Relaxed structures: Ibam V6Si5(011) on P42/mnm Ti2N(110)

1 cell of V6Si5(011) on 3 of Ti2N(110), with [100] along [1-11]; the film is strained by +2.9% and +0.1% in the plane and −0.6% along its normal. The learned potential PET-MAD placed the film on the substrate, for up to three pairs of terminations. DFT then relaxed up to 6 Å on each side of the interface, with the rest of the substrate held and the rest of the film rigid, and the same atoms of each slab alone.

The interface (24 N, 30 Si, 48 Ti and 36 V atoms), relaxed in r2SCAN+rVV10:
138
Lattice="3.0236 6.9766 0 -9.0707 0 0 0 0 40.32" pbc="T T F"
N -3.026 6.972 6.97
N -0.002 6.972 6.97
N 3.021 6.972 6.97
Ti -7.559 1.412 7.189
Ti -4.536 1.412 7.189
Ti -1.512 1.412 7.189
N -7.56 3.483 7.172
N -4.537 3.483 7.172
N -1.513 3.483 7.172
Ti -4.535 5.556 7.189
Ti -1.511 5.556 7.189
Ti 1.512 5.556 7.189
Ti -6.047 3.485 8.439
Ti -3.024 3.485 8.439
Ti 0 3.485 8.439
Ti -6.047 6.972 9.13
Ti -3.024 6.972 9.13
Ti 0 6.972 9.13
Ti -7.559 2.065 10.544
Ti -4.536 2.065 10.544
Ti -1.512 2.065 10.544
N -6.048 3.486 10.521
N -3.024 3.486 10.521
N -0.001 3.486 10.521
Ti -4.536 4.904 10.546
Ti -1.512 4.904 10.546
Ti 1.511 4.904 10.546
N -4.535 6.972 10.552
N -1.512 6.972 10.552
N 1.512 6.972 10.552
Ti -6.047 0 11.941
Ti -3.024 0 11.941
Ti 0 0 11.941
Ti -6.047 3.488 12.591
Ti -3.024 3.488 12.591
Ti 0 3.488 12.591
N -6.047 0 14.01
N -3.024 0 14.01
N 0 0 14.01
Ti -7.559 1.419 14.01
Ti -4.535 1.419 14.01
Ti -1.512 1.419 14.01
N -4.535 3.488 14.01
N -1.512 3.488 14.01
N 1.512 3.488 14.01
Ti -4.535 5.558 14.01
Ti -1.512 5.558 14.01
Ti 1.512 5.558 14.01
Ti -6.037 3.542 15.427
Ti -3.028 3.529 15.436
Ti 0 3.553 15.394
Ti -6.038 6.849 16.104
Ti -3.035 6.839 16.067
Ti 0.011 6.875 16.079
Ti -7.582 2.022 17.289
Ti -1.48 2.01 17.307
Ti -4.522 1.995 17.391
N 0.008 3.466 17.407
N -6.024 3.41 17.501
N -3.033 3.394 17.531
Ti -1.547 4.82 17.522
N -4.571 6.933 17.501
N -1.488 6.896 17.469
N 1.535 6.93 17.532
Ti 1.561 4.849 17.558
Ti -4.534 4.813 17.777
Ti -6.049 0.048 18.817
Ti 0.043 6.785 18.955
Ti -0.034 0.366 19.058
Ti -6.335 2.842 19.468
Ti -2.69 2.809 19.513
Ti 0.01 3.487 19.458
Si -4.634 5.676 20.322
V 2.118 5.146 20.613
Si -4.465 0.893 20.663
V -2.357 5.227 20.764
V -4.521 3.333 21.062
V -6.773 0.963 21.314
Si -0.126 5.474 21.343
V -2.144 0.873 21.471
Si 0.07 0.209 21.968
V 0.08 2.87 21.955
Si -2.407 3.207 22.204
Si -6.55 3.313 22.382
V -4.595 5.116 22.826
Si -2.526 6.633 23.005
V 1.561 5.477 23.063
V -4.575 2.01 23.152
V -7.346 1.222 23.628
Si -3.265 0.069 23.654
V -1.222 4.739 23.704
V -1.313 1.653 24.042
Si 0.694 3.413 24.378
Si -3.196 3.519 24.512
Si -5.905 6.456 24.695
V -5.835 3.748 25.048
Si -5.658 1.168 25.381
V -3.683 5.833 25.379
V 0.913 5.769 25.38
V -7.989 1.559 25.931
Si -1.418 6.114 25.943
V -3.389 1.48 25.956
V -1.223 3.525 26.306
Si -1.175 0.849 26.636
Si -3.853 3.806 26.8
Si 1.337 3.906 26.965
V -5.801 5.683 27.292
V -5.832 2.588 27.647
Si -6.834 0.255 27.652
V 0.278 6.062 27.668
Si -4.536 0.68 28.227
V 0.448 1.854 28.211
V -2.517 5.324 28.232
V -2.537 2.25 28.56
Si -0.596 4.018 28.913
Si -4.514 4.119 29.005
Si -1.12 0.102 29.223
V -7.154 4.383 29.529
Si -6.928 1.801 29.93
V -4.947 6.447 29.883
V -0.338 6.371 30.005
V -4.646 2.081 30.453
V -0.21 2.156 30.544
Si -2.672 6.716 30.474
V -2.565 4.113 30.737
Si -5.211 4.417 31.193
Si -2.468 1.407 31.273
Si 0.021 4.506 31.614
V 2.098 6.227 31.669
V -7.086 3.165 32.096
Si -8.118 0.87 32.31
V -1.053 6.673 32.299
V -3.785 5.841 32.533
V -0.868 2.426 32.746
V -3.96 2.959 32.706
Si -5.786 1.244 32.774
Si -1.971 4.484 33.279
Si -5.758 4.703 33.44

The strained slab of Ibam V6Si5(011) alone (30 Si and 36 V atoms), relaxed in r2SCAN+rVV10:
66
Lattice="3.0236 6.9766 0 -9.0707 0 0 0 0 26.88" pbc="T T F"
Si -4.659 5.69 6.792
Si -4.308 0.657 7.309
V -6.839 4.984 7.447
V -4.496 3.229 7.503
V -2.502 5.337 7.688
Si -0.117 5.478 7.793
V -6.591 0.798 7.88
V -2.11 0.836 8.237
Si -8.902 0.197 8.46
V 0.07 2.928 8.597
Si -2.429 3.161 8.735
Si -6.489 3.216 8.997
V -4.454 4.925 9.338
V 1.576 5.463 9.619
V -4.501 1.983 9.681
Si -2.542 6.636 9.778
V -7.354 1.222 10.197
V -1.192 4.689 10.231
Si -3.247 0.03 10.3
V -1.259 1.645 10.553
Si 0.723 3.389 10.995
Si -3.155 3.465 11.105
Si -5.854 6.407 11.248
V -5.83 3.711 11.641
Si -5.638 1.139 11.964
V 0.958 5.737 11.997
V -3.658 5.787 11.998
V -7.963 1.515 12.529
Si -1.391 6.07 12.541
V -3.363 1.437 12.554
V -1.196 3.482 12.905
Si -1.149 0.806 13.234
Si -3.827 3.763 13.398
Si 1.363 3.862 13.563
V -5.775 5.639 13.89
Si -6.808 0.212 14.25
V -5.806 2.545 14.245
V 0.304 6.019 14.266
Si -4.51 0.637 14.825
V 0.474 1.81 14.809
V -2.491 5.28 14.83
V -2.511 2.207 15.158
Si -0.57 3.975 15.511
Si -4.488 4.076 15.603
Si -1.094 0.059 15.821
V -7.128 4.34 16.127
Si -6.902 1.757 16.528
V -4.921 6.403 16.482
V -0.312 6.328 16.603
V -4.619 2.038 17.051
V -0.184 2.113 17.142
Si -2.646 6.673 17.072
V -2.538 4.07 17.335
Si -5.185 4.373 17.792
Si -2.441 1.364 17.871
Si 0.047 4.462 18.212
V 2.124 6.184 18.267
V -7.06 3.121 18.694
Si -8.091 0.827 18.908
V -1.027 6.63 18.897
V -3.759 5.798 19.131
V -0.842 2.383 19.344
V -3.934 2.916 19.304
Si -5.76 1.2 19.372
Si -1.945 4.441 19.877
Si -5.732 4.659 20.038

The interface (24 N, 30 Si, 48 Ti and 36 V atoms), relaxed in r2SCAN+rVV10:
138
Lattice="3.0236 6.9766 0 -9.0707 0 0 0 0 40.32" pbc="T T F"
N -3.026 6.972 7.023
N -0.002 6.972 7.023
N 3.021 6.972 7.023
Ti -7.559 1.412 7.242
Ti -4.536 1.412 7.242
Ti -1.512 1.412 7.242
N -7.56 3.483 7.225
N -4.537 3.483 7.225
N -1.513 3.483 7.225
Ti -4.535 5.556 7.242
Ti -1.511 5.556 7.242
Ti 1.512 5.556 7.242
Ti -6.047 3.485 8.492
Ti -3.024 3.485 8.492
Ti 0 3.485 8.492
Ti -6.047 6.972 9.183
Ti -3.024 6.972 9.183
Ti 0 6.972 9.183
Ti -7.559 2.065 10.597
Ti -4.536 2.065 10.597
Ti -1.512 2.065 10.597
N -6.048 3.486 10.575
N -3.024 3.486 10.575
N -0.001 3.486 10.575
Ti -4.536 4.904 10.599
Ti -1.512 4.904 10.599
Ti 1.511 4.904 10.599
N -4.535 6.972 10.605
N -1.512 6.972 10.605
N 1.512 6.972 10.605
Ti -6.047 0 11.994
Ti -3.024 0 11.994
Ti 0 0 11.994
Ti -6.047 3.488 12.644
Ti -3.024 3.488 12.644
Ti 0 3.488 12.644
N -6.047 0 14.063
N -3.024 0 14.063
N 0 0 14.063
Ti -7.559 1.419 14.063
Ti -4.535 1.419 14.063
Ti -1.512 1.419 14.063
N -4.535 3.488 14.063
N -1.512 3.488 14.063
N 1.512 3.488 14.063
Ti -4.535 5.558 14.063
Ti -1.512 5.558 14.063
Ti 1.512 5.558 14.063
Ti -6.039 3.548 15.482
Ti -3.022 3.538 15.486
Ti 0.004 3.539 15.466
Ti -6.078 6.823 16.131
Ti -3.029 6.822 16.132
Ti 0.011 6.845 16.122
Ti -7.517 1.969 17.309
Ti -4.487 1.996 17.394
Ti -1.565 2.025 17.479
N -6.026 3.342 17.544
N 0.038 3.386 17.464
N -1.572 6.894 17.538
N 1.499 6.899 17.548
N -3.028 3.468 17.573
Ti -1.467 4.82 17.631
N -4.533 6.914 17.553
Ti -4.594 4.83 17.655
Ti 1.582 4.81 17.851
Ti -3.101 0.015 18.88
Ti -0.036 0.159 18.924
Ti -3.064 6.857 19.117
Ti 0.167 2.964 19.405
Ti -5.866 2.761 19.545
Ti -3.046 3.723 19.718
Si -1.797 1.695 20.237
V -5.307 5.091 20.343
V -0.783 5.022 20.567
Si -4.394 0.336 21.129
Si 1.503 4.074 21.12
V 1.332 6.494 21.182
Si -8.157 0.284 21.364
V -0.207 2.396 21.994
Si -4.335 3.555 22.035
V -6.324 1.849 22.096
V -3.275 5.909 22.151
Si -1.969 3.992 22.603
V -2.92 1.66 22.676
V -6.048 5.163 22.694
V -0.006 5.596 23.102
Si -1.036 0.34 23.466
Si -4.849 0.388 23.55
Si 1.423 3.382 23.715
V -7.538 0.674 24.02
V -5.402 2.728 24.379
V -0.827 2.686 24.353
Si -4.347 5.063 24.39
Si -3.136 3.049 24.955
V -6.675 5.416 24.979
V -2.093 5.359 24.97
V -2.939 0.501 25.354
Si 0.109 4.747 25.671
Si -5.584 0.708 25.824
Si -0.394 0.808 25.989
V -7.532 2.585 26.316
V -1.453 2.964 26.692
Si -5.541 4.134 26.676
V -4.539 6.467 26.671
V 1.74 5.732 27.235
V -4.248 2.226 27.256
Si -3.243 4.559 27.252
V -1.25 6.11 27.615
Si -2.345 0.909 27.936
Si -6.228 1.007 28.105
Si 0.171 3.964 28.268
V 0.199 1.281 28.559
V -6.671 3.33 28.883
V -2.095 3.267 28.934
Si -5.612 5.673 28.916
Si -4.435 3.615 29.523
V 1.106 6.011 29.505
V -3.35 5.951 29.552
V -4.268 1.005 29.869
Si -1.13 5.284 30.226
Si -6.886 1.333 30.342
Si -1.734 1.357 30.465
V 0.303 3.126 30.874
V -8.827 0.1 31.101
Si -6.743 4.707 31.104
V -2.76 3.541 31.289
V -5.492 2.746 31.767
V -2.535 6.694 31.841
V 0.493 6.229 31.89
Si -4.594 5.161 32.03
Si -3.57 1.376 32.504
Si -7.511 1.56 32.691
V -0.99 1.781 32.782
Si -1.036 4.452 32.825
V 1.325 3.927 33.158
V -3.359 3.644 33.408
Si 2.426 6.234 33.369

The strained slab of Ibam V6Si5(011) alone (30 Si and 36 V atoms), relaxed in r2SCAN+rVV10:
66
Lattice="3.0236 6.9766 0 -9.0707 0 0 0 0 25.92" pbc="T T F"
V -5.336 5.035 6.437
Si -2.126 2.362 6.478
V -0.955 4.678 6.744
Si 1.415 4.215 6.992
V 1.302 6.893 7.059
Si -4.245 0.094 7.158
Si -8.243 0.297 7.445
Si -4.192 3.46 7.845
V -0.183 2.453 7.968
V -6.199 1.857 8.088
V -3.292 5.882 8.125
V -6.008 5.079 8.637
V -2.957 1.557 8.795
Si -2.038 3.919 8.783
V 0.006 5.47 8.97
Si -0.978 0.291 9.398
Si -4.863 0.276 9.555
Si 1.445 3.343 9.673
V -7.507 0.656 10.021
V -5.397 2.657 10.329
V -0.787 2.622 10.382
Si -4.342 5.016 10.38
Si -3.139 2.994 10.993
V -2.098 5.302 11.027
V -6.663 5.374 10.973
V -2.919 0.454 11.328
Si 0.127 4.694 11.649
Si -5.569 0.646 11.824
Si -0.379 0.746 11.989
V -7.517 2.523 12.316
V -1.438 2.902 12.691
Si -5.526 4.072 12.675
V -4.524 6.405 12.671
V 1.755 5.67 13.235
V -4.233 2.164 13.256
Si -3.229 4.497 13.251
V -1.236 6.048 13.614
Si -2.33 0.847 13.935
Si -6.214 0.945 14.104
Si 0.186 3.902 14.268
V 0.213 1.219 14.559
V -2.081 3.204 14.934
V -6.657 3.268 14.883
Si -5.597 5.611 14.915
Si -4.421 3.552 15.522
V 1.121 5.949 15.505
V -3.336 5.889 15.551
V -4.253 0.943 15.868
Si -1.115 5.222 16.225
Si -6.872 1.27 16.342
Si -1.719 1.295 16.464
V 0.317 3.064 16.874
V -8.812 0.038 17.1
Si -6.728 4.645 17.104
V -2.745 3.479 17.288
V -5.477 2.683 17.767
V -2.521 6.632 17.84
V 0.507 6.167 17.889
Si -4.58 5.099 18.029
Si -3.555 1.313 18.503
Si -7.496 1.498 18.69
V -0.975 1.719 18.781
Si -1.021 4.39 18.825
V 1.339 3.865 19.158
V -3.344 3.582 19.407
Si 2.441 6.172 19.368

The interface (24 N, 30 Si, 48 Ti and 36 V atoms), relaxed in r2SCAN+rVV10:
138
Lattice="3.0236 6.9766 0 -9.0707 0 0 0 0 40.32" pbc="T T F"
N -3.026 6.972 6.81
N -0.002 6.972 6.81
N 3.021 6.972 6.81
Ti -7.559 1.412 7.028
Ti -4.536 1.412 7.028
Ti -1.512 1.412 7.028
N -7.56 3.483 7.012
N -4.537 3.483 7.012
N -1.513 3.483 7.012
Ti -4.535 5.556 7.029
Ti -1.511 5.556 7.029
Ti 1.512 5.556 7.029
Ti -6.047 3.485 8.279
Ti -3.024 3.485 8.279
Ti 0 3.485 8.279
Ti -6.047 6.972 8.97
Ti -3.024 6.972 8.97
Ti 0 6.972 8.97
Ti -7.559 2.065 10.383
Ti -4.536 2.065 10.383
Ti -1.512 2.065 10.383
N -6.048 3.486 10.361
N -3.024 3.486 10.361
N -0.001 3.486 10.361
Ti -4.536 4.904 10.386
Ti -1.512 4.904 10.386
Ti 1.511 4.904 10.386
N -4.535 6.972 10.392
N -1.512 6.972 10.392
N 1.512 6.972 10.392
Ti -6.047 0 11.78
Ti -3.024 0 11.78
Ti 0 0 11.78
Ti -6.047 3.488 12.43
Ti -3.024 3.488 12.43
Ti 0 3.488 12.43
N -6.047 0 13.849
N -3.024 0 13.849
N 0 0 13.849
Ti -7.559 1.419 13.849
Ti -4.535 1.419 13.849
Ti -1.512 1.419 13.849
N -4.535 3.488 13.849
N -1.512 3.488 13.849
N 1.512 3.488 13.849
Ti -4.535 5.558 13.849
Ti -1.512 5.558 13.849
Ti 1.512 5.558 13.849
Ti -3.024 3.546 15.23
Ti -6.057 3.521 15.26
Ti 0.002 3.533 15.265
Ti -6.049 6.894 15.921
Ti -3.011 6.901 15.911
Ti 0.005 6.873 15.931
Ti -4.549 2.029 17.191
Ti -1.516 2.018 17.172
N -3.024 3.465 17.22
Ti -7.559 2.016 17.267
N -6.066 3.446 17.343
N -0.012 3.432 17.339
Ti -4.574 4.859 17.336
Ti -1.492 4.841 17.409
Ti 1.503 4.832 17.409
N -4.537 6.927 17.359
N -1.465 6.92 17.379
N 1.517 6.942 17.377
Ti -6.015 0.12 18.696
Ti -2.971 0.18 18.815
Ti -6.029 6.954 18.795
Ti -3.2 3.339 19.198
Ti -0.042 2.982 19.368
Ti -6.052 3.167 19.475
Si 1.244 5.176 20.027
Si -3.915 5.514 20.324
V -7.485 0.939 20.942
V -4.656 0.448 21.035
Si -2.545 1.914 21.016
V -1.543 4.524 21.002
V -4.323 3.491 21.623
V -1.261 0.092 21.676
Si -0.312 2.45 21.797
V 1.669 3.962 22.118
Si -5.386 5.738 22.242
Si -0.168 5.847 22.466
Si -5.969 1.876 22.633
V -2.842 6.166 22.976
V -8.166 1.091 23.336
V -3.736 1.219 23.333
Si -2.647 3.553 23.3
Si -1.445 1.506 23.921
V -5 3.891 23.883
V -0.399 3.834 23.966
V 1.807 5.929 24.284
Si -7.257 3.195 24.614
Si -0.844 6.153 24.756
Si -4.744 6.239 24.931
V -5.835 1.009 25.254
V 0.26 1.417 25.631
Si -3.855 2.598 25.62
V -2.838 4.922 25.598
V -2.548 0.684 26.198
Si -1.543 3.017 26.193
V -5.63 4.191 26.176
V 0.45 4.568 26.556
Si 2.379 6.344 26.877
Si -1.505 6.442 27.046
Si -7.199 2.422 27.209
V -4.134 6.726 27.538
V -0.389 1.717 27.913
V -4.985 1.789 27.888
Si -3.936 4.133 27.904
V -1.668 4.403 28.433
V -6.281 4.465 28.427
Si -2.716 2.074 28.452
V 0.48 6.483 28.784
Si 0.53 3.783 29.155
Si -2.168 6.731 29.299
Si -6.062 6.794 29.427
V -7.122 1.585 29.805
Si -5.113 3.173 30.109
V -0.984 1.99 30.229
V -4.133 5.502 30.161
Si -2.779 3.572 30.632
V -3.826 1.251 30.707
V -6.907 4.735 30.801
V -0.856 5.258 31.057
Si 1.155 6.961 31.41
Si -5.914 0.089 31.6
V -8.444 0.302 31.811
Si 0.574 3.006 31.93
V -6.212 2.392 32.185
V -1.737 2.381 32.511
Si -5.19 4.745 32.602
V -2.806 4.919 32.67
V -0.841 6.97 32.893
V 1.522 5.165 32.965
Si -4.012 2.577 33.081
Si -0.683 4.504 33.602

The strained slab of Ibam V6Si5(011) alone (30 Si and 36 V atoms), relaxed in r2SCAN+rVV10:
66
Lattice="3.0236 6.9766 0 -9.0707 0 0 0 0 26.88" pbc="T T F"
Si 0.434 5.519 6.79
Si -3.385 5.718 6.952
V -4.411 0.268 7.534
V -7.48 0.798 7.5
Si -2.549 1.987 7.468
V -1.558 4.37 7.732
Si -0.21 2.358 7.888
V -4.243 3.55 7.946
V -1.236 0.065 8.172
V 1.623 4.002 8.564
Si -5.331 5.702 8.65
Si -5.883 1.835 8.956
Si -0.108 5.802 9.045
V -2.72 6.097 9.476
V -8.129 1.092 9.724
V -3.69 1.136 9.79
Si -2.676 3.479 9.802
Si -1.398 1.479 10.321
V -4.99 3.833 10.263
V -0.386 3.782 10.34
V 1.833 5.882 10.702
Si -7.238 3.171 11.042
Si -0.818 6.097 11.252
Si -4.719 6.206 11.338
V -5.835 1.01 11.698
Si -3.842 2.565 12.044
V 0.28 1.389 12.064
V -2.826 4.89 12.057
V -2.525 0.654 12.631
Si -1.52 2.987 12.626
V -5.607 4.16 12.61
V 0.473 4.538 12.989
Si 2.402 6.314 13.31
Si -1.482 6.412 13.479
Si -7.176 2.392 13.642
V -4.111 6.696 13.971
V -0.366 1.687 14.346
V -4.962 1.759 14.321
Si -3.913 4.103 14.337
Si -2.692 2.044 14.885
V -6.258 4.435 14.86
V -1.645 4.373 14.866
V 0.503 6.453 15.217
Si 0.553 3.752 15.588
Si -2.145 6.701 15.732
Si -6.039 6.763 15.86
V -7.098 1.554 16.238
Si -5.09 3.143 16.542
V -4.109 5.472 16.594
V -0.961 1.959 16.662
V -3.803 1.22 17.14
Si -2.756 3.541 17.065
V -6.884 4.705 17.234
V -0.833 5.228 17.491
Si 1.179 6.931 17.843
Si -5.891 0.059 18.033
V -8.421 0.272 18.244
Si 0.597 2.976 18.363
V -6.189 2.362 18.618
V -1.714 2.351 18.944
Si -5.167 4.715 19.035
V -2.783 4.888 19.103
V -0.818 6.94 19.326
V 1.545 5.134 19.398
Si -3.988 2.546 19.514
Si -0.66 4.473 20.035
